Relaxed structures: Zr3Tc on amorphous HfO2

The learned potential PET-MAD made the oxide and the electrode by melting and quenching. DFT then relaxed the atoms toward forces of 0.1 eV/Å.

A periodic stack of oxide and electrode (Hf42O84Tc15Zr43), relaxed in r2SCAN:
184
Lattice="10.5 0 0 0 10.5 0 0 0 25.8049" pbc="T T T"
O 8.742 2.579 0.207
O 10.42 9.713 0.197
Hf 5.312 0.011 0.26
Hf 4.091 5.588 0.376
O 7.216 9.499 0.714
Hf 7.053 6.702 0.918
O 1.207 1.998 1.114
O 0.38 7.44 1.244
O 0.655 4.494 1.524
O 3.475 4.161 1.749
O 5.715 5.507 1.71
O 4.728 9.289 1.714
O 1.956 9.843 1.858
O 8.935 0.388 2.003
O 3.378 6.792 1.994
O 5.957 1.072 2.064
O 8.75 6.283 2.208
Hf 0.017 9.281 2.244
Hf 1.969 3.189 2.617
Hf 0.226 6.012 2.703
O 6.696 7.68 2.696
Hf 6.883 9.664 2.763
Hf 3.361 8.648 3.013
Hf 4.364 5.462 3.416
O 8.846 8.72 3.463
Hf 9.103 1.667 3.621
O 1.091 7.724 3.611
Hf 4.896 1.638 3.664
O 2.884 1.698 3.72
O 0.258 2.874 3.734
O 5.19 3.61 3.816
O 0.042 0.004 3.94
O 2.34 4.861 3.993
Hf 8.12 6.876 4.123
O 5.184 10.097 4.118
O 4.241 7.332 4.345
O 7.673 0.315 4.393
O 8.066 3.176 4.367
O 9.732 5.446 4.402
O 6.49 5.791 4.596
O 2.473 9.589 4.77
Hf 1.425 0.967 5.27
O 7.047 8.284 5.428
Hf 6.438 3.902 5.536
Hf 9.079 9.694 5.491
O 9.78 1.553 5.613
O 5.719 1.837 5.561
Hf 9.926 3.674 5.649
Hf 1.28 8.181 5.601
O 9.627 7.692 5.747
O 4.462 5.183 5.86
Hf 6.106 10.353 6.016
O 1.623 2.897 6.052
Hf 5.392 7.154 6.066
Hf 2.469 4.769 6.195
O 0.444 9.895 6.397
O 2.378 6.832 6.48
O 8.26 4.24 6.68
O 4.891 8.964 6.817
O 0.346 5.065 6.924
O 7.888 10.224 7.015
Zr 9.139 6.433 7.509
Tc 5.263 2.159 7.72
Zr 2.729 2.223 8.099
Zr 4.844 4.724 8.187
Zr 0.873 10.3 8.475
Zr 7.711 3.38 8.557
Zr 2.059 6.996 8.667
Zr 4.26 9.841 8.653
Zr 0.517 4.311 9.023
Zr 7.939 0.043 9.084
Tc 10.104 7.678 9.442
Tc 9.824 1.889 9.545
Tc 8.948 4.906 10.435
Zr 4.584 7.129 10.445
Tc 2.295 8.908 10.408
Zr 5.621 1.729 10.495
Zr 3.081 4.42 10.733
Zr 7.905 7.483 10.686
Zr 2.711 0.869 11.127
Tc 5.335 9.543 11.081
Zr 10.338 9.877 11.185
Zr 6.3 4.76 11.393
Tc 8.191 2.341 11.461
Zr 0.549 6.31 11.68
Zr 0.413 2.93 11.91
Zr 7.614 10.328 12.3
Tc 4.31 5.593 12.972
Zr 2.842 7.871 12.994
Zr 6.098 7.677 13.327
Zr 3.429 3.046 13.382
Zr 6.515 2.418 13.482
Zr 8.851 4.881 13.455
Zr 4.498 10.455 13.636
Zr 1.355 0.06 13.786
Tc 1.179 4.595 13.808
Zr 9.262 8.593 14.078
Zr 9.336 1.65 14.451
Zr 6.159 4.946 14.911
Zr 0.436 6.671 15.305
Zr 7.142 10.155 15.393
Zr 3.376 5.682 15.586
Tc 4.651 2.799 15.71
Tc 7.787 6.861 15.736
Tc 5.239 7.996 15.93
Zr 1.487 2.794 16.035
Zr 2.589 8.755 15.963
Tc 0.13 10.048 16.159
Zr 4.733 0.355 16.833
Zr 6.959 2.612 16.851
Zr 9.431 4.448 16.903
Zr 9.461 1.241 17.505
Zr 8.95 8.151 17.526
Tc 3.393 3.958 17.562
Zr 6.602 5.87 17.959
Zr 1.522 5.852 18.147
Zr 1.993 0.359 18.297
Zr 4.253 7.844 18.376
Tc 1.392 8.343 18.437
O 6.086 1.51 18.526
O 8.292 9.991 18.895
O 10.37 4.707 19.073
Hf 4.378 2.398 19.235
Hf 1.109 3.061 19.406
O 7.775 7.094 19.397
O 0.033 1.306 19.46
O 2.636 4.523 19.733
O 5.268 6.211 19.773
Hf 6.491 10.457 19.817
O 5.447 8.744 19.883
Hf 10.013 9.923 19.971
O 2.664 1.688 20.135
Hf 9.347 6.046 20.268
O 1.634 9.716 20.343
O 8.002 4.556 20.502
O 5.199 3.616 20.711
O 7.329 1.379 21.03
O 9.867 8.102 20.971
Hf 3.944 5.273 21.072
Hf 6.419 7.418 21.051
O 5.045 0.422 21.378
Hf 1.463 7.855 21.387
Hf 3.117 0.193 21.555
Hf 6.974 3.297 21.57
O 0.697 3.056 21.659
O 7.217 9.314 21.682
O 9.902 0.023 21.954
O 2.303 6.16 21.975
O 10.257 5.682 22.058
O 8.008 6.914 22.295
O 3.123 8.776 22.258
O 4.977 6.804 22.376
O 3.322 3.981 22.587
Hf 10.054 1.829 22.806
Hf 9.046 8.669 22.855
Hf 6.622 0.486 22.977
Hf 1.322 4.6 22.958
O 2.666 1.122 23.199
O 8.09 2.1 23.203
O 5.609 2.333 23.204
O 7.24 4.492 23.187
O 0.579 8.334 23.197
Hf 8.898 5.663 23.747
O 9.915 3.721 23.785
Hf 4.112 7.957 23.926
O 8.228 10.101 23.992
Hf 3.754 2.669 24.059
O 5.268 9.69 24.126
O 9.126 7.516 24.598
O 0.16 1.314 24.65
O 1.97 3.507 24.687
O 0.405 5.659 24.66
Hf 6.992 3.328 24.828
O 2.857 6.547 24.819
O 2.51 9.046 25.015
Hf 0.867 7.6 25.095
O 6.7 1.252 25.208
O 5.027 3.939 25.209
O 5.426 7.052 25.395
O 7.84 5.157 25.535
Hf 1.782 0.294 25.748
O 3.682 1.181 25.692
Hf 0.169 3.365 25.697
Hf 8.655 0.502 25.781

A periodic stack of oxide and electrode (Hf42O84Tc15Zr43), relaxed in r2SCAN:
184
Lattice="10.5 0 0 0 10.5 0 0 0 25.3416" pbc="T T T"
O 4.349 1.348 0.105
O 0.609 1.19 0.198
O 6.581 8.94 0.221
O 9.269 8.125 0.406
O 3.921 9.038 0.387
Hf 7.194 0.46 0.469
O 0.982 5.993 0.571
Hf 2.441 7.54 0.582
O 6.67 2.387 0.826
O 4.176 3.53 1.368
O 4.06 6.718 1.618
O 6.713 6.973 1.695
O 2.49 0.608 1.841
O 9.354 3.429 1.841
Hf 5.369 8.432 1.86
O 8.426 0.942 1.97
Hf 0.059 1.605 2.082
O 5.832 10.475 2.09
Hf 0.162 4.95 2.197
O 1.639 8.332 2.153
Hf 4.277 1.508 2.251
O 1.28 3.266 2.379
O 6.397 4.661 2.418
Hf 9.801 8.282 2.377
O 9.108 6.289 2.488
Hf 4.311 5.002 2.731
O 0.013 10.171 2.731
Hf 7.563 3.09 2.819
O 8.073 8.858 3.08
O 2.401 5.42 3.293
O 6.003 1.907 3.628
Hf 7.243 6.295 3.619
Hf 1.82 9.781 3.723
Hf 7.401 0.144 3.832
O 3.675 2.881 3.892
O 5.658 8.218 3.862
O 3.74 0.133 3.958
O 1.003 1.498 4.045
O 8.584 1.839 4.232
O 0.244 5.045 4.22
O 0.273 7.878 4.18
O 8.019 4.484 4.342
Hf 1.736 3.444 4.44
O 5.276 5.627 4.41
O 2.881 8.202 4.801
Hf 1.686 6.527 4.929
Hf 4.502 1.491 5.377
O 8.198 6.883 5.443
O 8.642 10.116 5.405
O 6.062 0.052 5.464
Hf 10.056 1.195 5.529
Hf 4.745 8.834 5.591
O 0.756 9.952 5.569
O 0.004 3.286 5.825
O 2.709 4.91 5.807
Hf 9.086 4.95 6.046
Hf 9.679 8.389 6.024
Hf 4.878 5.054 6.334
O 0.14 6.384 6.354
O 4.975 3.029 6.543
O 3.763 10.4 6.662
O 4.939 7.133 6.76
O 6.937 5.061 6.897
Zr 7.404 10.239 7.324
Zr 1.625 10.458 7.525
Zr 7.04 7.268 7.577
Zr 0.933 3.11 7.746
Tc 2.733 4.986 8.125
Zr 0.705 6.772 8.408
Zr 4.009 2.827 8.521
Tc 9.398 8.723 8.564
Zr 6.847 4.072 8.836
Zr 3.936 7.218 8.765
Zr 4.348 10.361 8.838
Zr 9.392 1.415 8.852
Tc 9.336 3.929 9.461
Tc 6.799 1.224 9.564
Tc 1.608 9.151 9.762
Zr 8.722 6.36 10.127
Zr 6.436 9.028 10.265
Zr 1.889 1.15 10.45
Zr 1.119 4.61 10.664
Tc 5.993 6.552 10.719
Zr 9.233 9.819 10.928
Zr 4.143 4.978 11.006
Zr 5.05 1.814 11.386
Zr 3.598 8.502 11.684
Zr 0.443 7.509 11.821
Zr 9.46 2.303 11.953
Zr 7.138 4.32 11.998
Tc 7.065 0.47 12.445
Tc 9.758 5.087 12.642
Zr 7.799 7.484 12.736
Zr 0.955 10.421 12.998
Zr 1.91 2.926 13.125
Zr 2.182 5.851 13.558
Tc 5.239 6.538 13.614
Zr 4.694 3.989 14.046
Zr 3.708 0.761 14.058
Zr 5.643 9.131 14.156
Zr 8.699 10.213 14.204
Zr 6.702 2.096 14.518
Zr 2.736 8.327 14.673
Zr 7.627 5.306 14.905
Zr 9.937 2.555 15.13
Zr 10.074 7.547 15.087
Tc 0.365 4.889 15.344
Tc 1.548 0.24 15.453
Tc 7.517 8.007 15.621
Tc 3.435 5.279 15.979
Tc 4.501 1.407 16.522
Zr 2.175 2.967 16.622
Zr 5.219 6.938 16.804
Tc 8.149 2.07 16.952
Zr 6.785 10.327 16.999
Zr 1.389 6.566 17.208
Zr 10.078 10.378 17.172
Zr 5.483 3.755 17.302
Zr 3.421 9.685 17.314
Zr 9.252 4.738 17.506
Zr 8.529 7.661 18.126
O 7.479 3.698 18.398
O 4.328 7.904 18.636
O 1.888 2.656 18.772
O 5.376 5.456 18.767
O 0.398 0.331 19.058
Hf 3.624 1.711 19.139
O 6.569 10.223 19.127
O 1.644 6.363 19.325
Hf 7.207 1.781 19.449
O 5.285 2.882 19.444
Hf 0.024 2.307 19.538
O 10.072 4.252 19.475
Hf 3.595 6.142 19.527
O 3.7 10.256 19.527
Hf 7.128 5.239 19.78
O 6.808 7.434 19.858
Hf 5.23 9.079 20.036
O 9.418 8.017 20.23
Hf 10.367 6.068 20.258
O 8.874 1.256 20.596
Hf 10.264 9.844 20.686
O 1.43 8.838 20.793
O 7.351 3.486 20.958
O 3.613 4.749 21.081
O 6.131 1.207 21.219
O 3.502 2.191 21.249
O 3.7 7.402 21.385
O 0.679 2.316 21.488
Hf 5.219 3.2 21.5
O 8.504 5.856 21.496
Hf 7.815 7.863 21.58
O 0.997 5.204 21.886
O 6.014 5.301 21.93
O 5.973 8.836 21.93
O 8.59 9.705 22.036
Hf 2.191 3.409 22.251
Hf 7.652 1.125 22.484
Hf 2.023 8.523 22.6
O 0.448 10.309 22.732
Hf 4.285 6.027 22.79
Hf 7.755 4.408 22.948
O 0.11 7.573 22.906
O 8.873 2.712 23.099
O 6.318 2.804 23.239
O 3.481 9.756 23.292
O 3.956 4.069 23.488
O 2.216 1.716 23.621
Hf 0.135 1.757 23.639
O 7.943 7.895 23.591
O 2.539 6.739 23.824
O 6.384 0.329 23.876
O 0.809 3.729 23.922
Hf 0.484 5.691 23.857
Hf 5.308 9.148 23.855
Hf 9.686 9.061 24.008
O 5.429 7.106 24.081
O 8.999 5.531 24.244
O 8.859 0.436 24.41
O 6.593 4.893 24.688
O 1.373 9.017 24.758
Hf 5.264 3.277 25.001
Hf 2.579 0.351 25.067
Hf 7.418 6.769 25.16

A periodic stack of oxide and electrode (Hf42O84Tc15Zr43), relaxed in r2SCAN:
184
Lattice="10.5 0 0 0 10.5 0 0 0 25.5618" pbc="T T T"
Hf 0.478 4.207 0.004
Hf 2.824 9.86 0.092
O 1.159 0.49 0.156
O 6.395 0.527 0.214
O 9.761 6.031 0.664
O 1.813 5.596 0.931
Hf 5.931 9.134 0.877
O 7.318 4.936 0.985
O 7.091 7.479 1.161
O 8.197 1.984 1.294
O 4.375 5.675 1.335
Hf 10.159 0.786 1.561
O 5.028 2.459 1.588
O 10.309 3.139 1.578
Hf 0.531 7.421 1.645
O 2.748 3.271 1.743
O 2.15 8.785 1.696
O 9.893 9.135 1.738
O 4.105 10.425 1.677
Hf 6.493 1.274 2.273
Hf 8.438 3.826 2.269
Hf 6.037 6.33 2.418
O 7.195 9.858 2.366
O 4.911 8.092 2.547
O 1.495 0.933 2.618
Hf 3.448 1.613 2.881
Hf 3.056 4.983 2.86
O 2.091 6.821 3.061
Hf 3.187 8.729 3.416
O 9.63 0.493 3.532
O 7.119 5.003 3.494
O 9.91 7.155 3.466
Hf 8.636 9.027 3.517
O 7.319 2.622 3.564
O 5.284 0.937 3.842
O 9.518 4.481 3.822
O 7.283 7.51 3.884
O 4.728 5.684 4.028
O 3.975 3.261 4.119
O 1.127 8.937 4.22
O 3.139 0.05 4.497
Hf 0.944 0.386 4.576
O 1.91 4.921 4.706
Hf 5.946 3.844 4.775
Hf 8.419 6.118 4.826
O 1.482 2.357 4.896
Hf 1.075 6.979 4.932
O 7.671 10.038 5.097
Hf 0.079 3.778 5.365
O 3.049 7.611 5.377
Hf 5.008 0.373 5.739
O 10.204 5.763 5.858
Hf 4.94 6.831 5.945
O 5.316 8.861 5.92
O 6.257 2.141 5.969
O 6.861 5.348 5.965
Hf 8.266 1.229 6.08
Hf 2.895 3.528 6.074
O 10.261 0.467 6.205
O 8.976 3.131 6.345
O 4.735 4.291 6.439
O 3.697 1.671 6.702
Zr 7.415 8.846 6.87
O 1.124 3.674 7.139
Tc 9.637 7.226 7.281
Zr 2.279 7.566 7.79
Zr 5.522 2.848 8.04
Tc 4.052 5.455 8.107
Zr 7.41 5.948 8.068
Zr 10.274 9.911 8.053
Tc 7.798 0.539 8.536
Zr 2.906 0.932 8.58
Zr 8.993 3.007 8.569
Zr 1.703 4.485 8.936
Zr 5.085 7.939 9.05
Zr 10.329 6.902 9.771
Tc 2.597 9.149 9.847
Zr 5.573 0.453 10.023
Zr 8.005 8.65 10.013
Zr 0.885 1.483 10.367
Tc 7.062 2.987 10.44
Zr 5.338 5.139 10.404
Zr 2.64 6.753 10.91
Zr 3.566 2.892 11.23
Zr 9.932 3.997 11.191
Zr 8.531 1.104 11.512
Zr 7.771 5.987 11.554
Zr 0.425 9.217 11.678
Zr 5.223 8.212 12.146
Zr 3.231 10.464 12.238
Tc 1.603 4.637 12.454
Tc 6.012 0.381 12.553
Tc 10.005 6.669 12.761
Zr 6.359 3.169 13.03
Zr 0.895 1.841 13.232
Zr 8.184 8.901 13.23
Zr 3.97 5.18 13.373
Zr 9.12 4.188 14.066
Zr 1.776 7.439 14.102
Zr 6.693 6.41 14.291
Tc 0.001 9.685 14.264
Zr 3.865 2.308 14.637
Tc 4.287 7.395 14.758
Zr 8.216 1.185 15.009
Zr 5.568 9.781 14.98
Zr 2.382 10.291 15.305
Zr 1.388 4.465 15.367
Zr 9.602 6.957 15.594
Tc 0.47 1.871 15.778
Tc 7.072 4.306 15.751
Tc 8.059 8.962 15.951
Zr 4.179 5.087 16.676
Tc 1.856 6.44 16.902
Zr 10.29 10.146 17.002
Zr 9.204 3.395 17.105
Zr 6.492 7.022 17.209
Tc 4.431 0.448 17.289
Zr 5.891 2.581 17.373
Zr 3.634 8.237 17.38
Zr 2.487 2.229 17.457
Zr 6.764 10.08 17.921
O 4.599 4.144 18.642
O 0.914 6.387 18.814
O 0.712 10.077 18.892
O 9.483 4.151 19.117
O 6.713 6.212 19.166
O 1.751 2.576 19.462
O 6.662 2.619 19.508
Hf 1.006 4.536 19.508
O 3.306 8.043 19.524
Hf 4.516 6.183 19.724
Hf 0.786 8.188 19.752
O 9.321 8.308 19.831
Hf 7.597 4.485 19.864
O 6.761 10.078 20.122
Hf 4.555 9.58 20.164
Hf 4.558 2.828 20.343
Hf 7.483 7.899 20.282
Hf 1.03 0.864 20.474
O 2.863 5.246 20.541
O 3.47 0.834 20.584
O 9.57 1.151 20.739
O 5.37 7.581 21.05
Hf 7.581 1.367 21.088
O 5.589 4.662 21.079
O 8.256 6.009 21.18
O 1.636 9.432 21.178
O 0.578 4.452 21.503
O 0.55 7.151 21.646
O 7.877 3.384 21.659
O 5.59 1.807 21.771
O 3.482 3.139 22.144
O 7.411 8.559 22.217
O 4.782 9.782 22.31
O 1.556 1.461 22.368
Hf 2.449 4.845 22.52
Hf 9.787 5.762 22.507
Hf 3.681 1.007 22.675
Hf 6.563 4.389 22.927
O 7.83 0.737 23.034
Hf 1.458 8.401 22.992
O 3.126 6.916 23.093
Hf 5.574 8.085 23.081
O 10.487 9.835 23.21
O 2.626 9.929 23.627
Hf 8.602 9.357 23.671
O 8.376 4.922 23.804
O 0.887 5.357 23.848
O 6.164 6.218 23.798
O 9.287 7.397 23.862
Hf 0.453 1.263 24.014
O 3.669 4.751 24.343
O 6.133 3.096 24.373
O 9.654 2.719 24.495
O 6.91 8.673 24.638
O 3.85 1.27 24.745
Hf 7.689 1.763 24.815
O 1.795 2.926 24.78
O 1.62 7.949 25.068
O 9.152 0.257 25.199
Hf 7.96 6.397 25.191
Hf 3.195 6.53 25.22
O 4.376 8.315 25.199
Hf 3.875 3.072 25.51

A periodic stack of oxide and electrode (Hf42O84Tc15Zr43), relaxed in r2SCAN:
184
Lattice="10.5 0 0 0 10.5 0 0 0 25.2734" pbc="T T T"
O 9.538 0.464 0.189
O 4.877 0.855 0.344
Hf 2.89 7.494 0.293
O 1.199 1.783 0.606
Hf 3.199 2.216 0.583
Hf 7.242 7.453 0.681
O 4.002 5.963 0.961
O 8.621 2.985 1.061
O 7.266 0.178 1.199
O 8.946 6.306 1.162
O 1.197 6.635 1.246
O 2.94 9.383 1.223
Hf 6.638 2.199 1.393
O 6.529 5.54 1.541
O 4.85 3.239 1.558
O 5.458 8.047 1.69
O 0.504 9.768 1.88
Hf 5.028 10.034 1.901
O 2.406 3.823 2.066
Hf 8.481 4.703 2.241
Hf 9.043 10.083 2.282
O 3.301 1.234 2.405
O 7.953 8.368 2.451
Hf 5.007 6.146 2.812
O 7.219 3.247 3.03
Hf 1.463 5.526 2.991
O 5.795 1.056 3.12
O 10.24 4.273 3.137
Hf 2.08 10.259 3.088
O 3.172 6.783 3.373
O 9.217 1.014 3.612
Hf 3.514 3.019 3.562
O 4.093 9.658 3.653
O 4.962 4.439 4.046
O 7.739 5.629 3.995
O 1.307 1.339 4.084
O 9.455 8.976 4.346
O 5.591 7.33 4.381
Hf 7.63 7.76 4.417
Hf 10.365 2.68 4.616
O 2.117 4.185 4.577
O 0.743 6.585 4.557
O 1.939 9.167 4.844
O 7.012 9.681 4.84
Hf 6.824 3.892 4.894
Hf 3.799 8.101 5.043
Hf 5.463 0.569 5.123
O 3.611 1.746 5.229
O 8.371 2.456 5.459
Hf 8.656 0.292 5.562
Hf 0.254 8.337 5.749
O 5.788 2.464 5.963
O 10.197 4.196 6.136
Zr 1.907 0.698 6.244
O 4.522 9.614 6.218
Hf 1.532 5.308 6.258
O 3.046 6.736 6.27
O 8.054 7.143 6.27
O 7.156 4.511 6.825
O 9.186 9.284 6.918
O 0.148 6.737 7.042
Hf 8.909 5.509 7.207
Zr 3.933 2.902 7.257
Zr 7.318 2.173 7.54
Zr 0.354 2.832 7.819
Zr 7.632 8.412 8.086
Zr 3.568 6.49 8.33
Zr 4.764 9.936 8.315
Zr 10.439 10.238 8.317
Tc 2.104 4.499 8.828
Zr 6.225 4.798 8.817
Zr 0.526 6.869 9.173
Tc 2.366 8.981 9.232
Zr 2.58 1.283 9.359
Tc 8.314 6.603 9.891
Tc 6.845 10.265 9.88
Zr 9.146 4.312 10.215
Zr 9.055 1.409 10.303
Zr 5.819 2.096 10.349
Zr 5.669 7.321 10.441
Zr 3.848 4.51 11.033
Tc 3.199 7.549 11.234
Zr 8.795 8.938 11.218
Zr 1.15 9.809 11.287
Zr 0.992 2.943 11.36
Zr 4.348 10.098 11.605
Tc 6.458 4.536 11.703
Zr 1.132 6.211 12.226
Tc 2.833 1.61 12.42
Tc 8.186 2.748 12.581
Tc 7.131 0.607 12.68
Zr 8.009 6.397 12.721
Tc 6.329 8.669 12.68
Zr 10.192 0.937 13.43
Zr 5.255 2.446 13.455
Zr 4.621 6.434 13.466
Tc 10.408 7.899 13.748
Zr 2.394 8.787 13.805
Zr 9.934 4.166 14.037
Zr 2.532 3.731 14.239
Zr 8.159 9.173 14.565
Zr 6.869 4.457 14.788
Zr 5.12 10.147 14.841
Tc 2.782 0.992 14.86
Tc 8.843 6.198 15.519
Zr 1.116 6.22 15.59
Zr 7.923 1.481 15.715
Tc 6.159 7.5 15.71
Tc 4.303 4.974 15.969
Zr 0.563 1.968 16.202
Zr 0.505 9.245 16.164
Zr 5.115 2.31 16.691
Zr 3.758 7.619 16.736
Zr 9.174 4.315 17.286
Zr 2.932 0.398 17.448
Zr 6.186 9.742 17.442
Zr 2.487 3.953 17.493
Zr 8.338 7.769 17.462
Zr 6.28 5.395 17.625
O 9.304 1.943 17.747
O 10.256 8.905 18.179
Hf 10.398 0.354 18.724
O 1.772 5.798 18.779
O 5.602 2.247 18.861
O 3.708 8.027 18.915
Hf 7.582 2.034 18.995
O 7.806 4.053 19.018
Hf 0.233 7.069 19.142
O 3.377 4.026 19.493
O 6.034 9.593 19.546
O 3.347 0.494 19.594
O 5.778 5.786 19.663
Hf 3.772 6.114 19.747
O 8.572 7.689 19.72
O 8.627 0.198 19.805
Hf 1.192 4.123 20.243
Hf 4.208 2.355 20.318
O 9.996 5.457 20.288
Hf 7.815 5.775 20.286
Hf 4.175 9.325 20.484
O 0.634 0.552 20.61
O 0.973 7.919 20.684
Hf 7.5 9.056 20.843
O 10.161 2.976 21.012
O 7.52 1.898 21.109
O 2.416 5.596 21.328
O 4.019 7.39 21.403
O 2.411 2.78 21.464
O 7.065 7.206 21.649
Hf 9.436 1.186 21.656
O 5.182 3.347 21.739
O 4.21 0.874 21.949
O 7.884 4.582 21.994
O 5.649 9.268 22.041
O 2.609 9.409 21.955
Hf 2.065 0.82 22.109
Hf 1.875 7.496 22.367
O 8.527 9.897 22.391
Hf 9.905 4.535 22.526
Hf 6.829 2.918 22.715
O 10.419 6.529 22.853
Hf 2.698 4.406 23.01
Hf 5.515 7.299 22.984
O 0.379 0.633 23.262
O 8.912 2.409 23.325
O 4.553 5.527 23.297
O 6.557 0.937 23.582
O 1.015 3.438 23.621
Hf 4.792 10.384 23.658
O 3.982 8.327 24.041
O 2.127 6.116 24.055
O 2.801 0.627 24.185
Hf 7.987 10.146 24.33
O 3.756 3.459 24.439
O 6.592 6.304 24.416
O 1.215 8.413 24.397
O 6.392 8.936 24.531
O 9.753 4.737 24.631
O 6.54 3.29 24.771
Hf 10.323 6.703 24.919
Hf 10.081 2.675 24.959
O 8.904 8.334 24.962
Hf 5.28 4.806 25.102
Hf 1.037 10.326 25.111

A periodic stack of oxide and electrode (Hf42O84Tc15Zr43), relaxed in r2SCAN:
184
Lattice="10.5 0 0 0 10.5 0 0 0 26.1003" pbc="T T T"
Hf 6.024 4.019 0.1
Hf 2.32 4.807 0.138
Hf 10.367 9.008 0.168
Hf 1.281 1.535 0.293
O 0.268 5.446 0.278
O 7.932 5.107 0.628
Hf 7.769 1.304 0.667
O 9.743 2.301 0.75
O 5.78 2.028 0.888
O 9.306 7.616 1.25
O 1.322 7.958 1.237
O 8.909 10.177 1.157
O 1.053 10.331 1.319
O 6.369 10.127 1.544
O 3.831 9.398 1.743
O 6.929 7.118 1.778
O 5.665 4.575 2.003
O 2.179 5.402 1.997
O 1.463 2.531 2.08
Hf 0.469 6.346 2.127
O 7.774 2.971 2.275
Hf 7.908 8.826 2.339
Hf 2.103 9.165 2.713
Hf 9.865 2.974 2.767
Hf 7.406 5.303 2.791
Hf 5.557 2.663 2.893
O 9.504 5.013 2.871
O 3.971 1.231 3.026
Hf 5.111 10.044 3.29
O 1.143 7.585 3.799
O 1.502 0.274 3.917
O 6.383 1.082 3.915
Hf 2.392 2.287 3.921
O 3.942 3.578 3.859
O 6.555 8.807 3.912
O 9.196 1.556 3.973
O 9.148 9.065 3.952
O 0.706 3.336 4.303
O 3.724 8.88 4.344
O 6.51 3.771 4.458
O 7.61 6.389 4.566
Hf 10.242 0.081 4.921
Hf 7.508 2.011 5.466
Hf 7.713 8.633 5.591
Hf 4.741 3.853 5.742
Hf 0.81 7.404 5.772
O 8.898 3.499 5.913
O 8.266 0.096 5.956
O 0.17 5.487 5.969
Hf 4.346 7.79 6.037
O 2.698 3.072 6.079
Hf 8.548 5.574 6.221
O 4.823 5.842 6.224
O 0.342 1.449 6.284
O 5.572 2.058 6.274
O 9.311 7.545 6.276
Hf 0.505 3.457 6.371
O 0.519 9.35 6.402
O 5.909 8.913 6.488
O 2.521 7.399 6.729
Tc 8.252 3.542 8.022
Tc 8.285 0.259 8.131
Zr 0.364 0.401 8.133
Zr 6.047 2.19 8.329
Zr 3.032 3.011 8.305
Zr 5.264 5.321 8.413
Zr 9.408 8.092 8.371
Zr 6.374 9.048 8.597
Tc 7.631 6.348 8.802
Zr 2.635 7.8 8.892
Zr 10.207 4.656 9.229
Zr 3.785 0.125 10.119
Tc 9.04 2.162 10.2
Tc 5.123 7.326 10.208
Zr 2.791 5.126 10.533
Zr 1.221 2.042 10.587
Tc 1.37 9.695 10.602
Tc 4.514 2.894 10.655
Zr 9.205 10.08 10.817
Zr 7.144 4.076 10.859
Zr 0.395 7.177 10.957
Zr 6.494 1.145 11.336
Zr 7.956 6.999 11.276
Zr 3.08 8.157 12.032
Zr 10.488 4.412 12.094
Zr 5.987 8.976 12.365
Zr 5.114 5.924 12.595
Zr 8.907 2.029 13.112
Zr 2.952 3.233 13.064
Tc 2.278 5.687 13.261
Zr 1.042 0.177 13.355
Zr 4.003 0.507 13.388
Zr 6.055 3.21 13.89
Zr 8.176 5.551 13.93
Zr 8.813 9.267 13.927
Zr 0.464 7.266 14.131
Zr 6.643 0.332 15.033
Zr 3.332 8.223 15.047
Zr 6.299 7.751 15.121
Zr 0.598 4.138 15.17
Tc 1.969 1.65 15.441
Tc 8.454 3.402 15.61
Tc 4.565 2.408 15.706
Zr 3.812 5.02 15.664
Tc 9.453 6.443 16.026
Zr 9.717 1.253 16.13
Zr 0.881 9.427 16.357
Zr 3.988 0.176 17.014
Zr 6.714 5.133 17.007
Zr 8.375 8.795 17.209
Zr 1.385 6.417 17.387
Zr 2.183 2.948 17.619
Zr 6.986 1.833 17.675
Tc 4.92 3.505 17.94
Zr 9.494 4.439 17.907
Zr 4.7 7.36 17.884
Tc 6.125 9.606 17.933
Tc 2.54 8.641 18.126
O 7.666 5.735 18.873
O 0.461 6.071 19.294
O 8.775 8.572 19.365
O 2.341 2.095 19.611
O 7.383 1.726 19.847
Hf 1.865 0.18 19.989
O 9.201 3.93 20.018
O 5.167 7.207 19.968
Hf 7.14 4.025 20.107
Hf 7.24 7.369 20.09
Hf 0.111 8.041 20.097
O 6.468 9.638 20.083
O 5.039 3.188 20.186
O 2.135 8.57 20.242
O 10.415 10.245 20.187
O 3.881 10.399 20.585
Hf 5.494 1.096 20.672
Hf 8.382 10.457 20.652
Hf 0.152 4.919 20.965
O 2.367 5.131 21.016
Hf 4.075 8.46 21.024
Hf 3.117 3.239 21.108
O 6.809 5.742 21.242
O 9.327 6.635 21.178
O 0.922 3.041 21.599
O 7.333 3.533 22.12
O 8.201 8.865 22.089
O 6.8 0.621 22.229
O 9.213 1.079 22.229
O 4.259 1.886 22.189
O 0.392 8.445 22.151
O 1.744 0.349 22.26
O 2.924 7.727 22.678
O 5.174 8.846 22.704
O 0.465 5.704 22.908
O 4.623 5.846 22.873
Hf 0.375 1.729 22.968
Hf 2.491 5.657 22.99
Hf 6.523 5.25 23.129
O 2.903 3.684 23.221
Hf 9.527 7.361 23.183
Hf 7.682 2.111 23.495
Hf 1.724 9.242 23.545
O 6.832 7.244 23.623
Hf 6.941 9.468 23.657
O 9.531 2.995 23.82
O 5.836 3.419 24.074
Hf 4.152 2.318 24.208
Hf 4.595 7.466 24.221
O 8.55 5.616 24.306
O 5.358 0.655 24.46
O 0.537 8.024 24.603
O 0.621 0.305 24.73
O 7.855 0.498 24.844
O 8.613 8.436 24.853
O 3.351 9.063 24.896
O 2.921 6.203 24.95
O 1.155 3.31 25.334
O 5.766 5.873 25.322
O 5.892 8.628 25.43
O 7.709 2.966 25.481
Hf 9.511 4.116 25.502
O 3.155 1.187 25.715
Hf 7.487 6.929 25.793
O 3.978 3.716 25.881
Hf 4.618 10.191 26.067
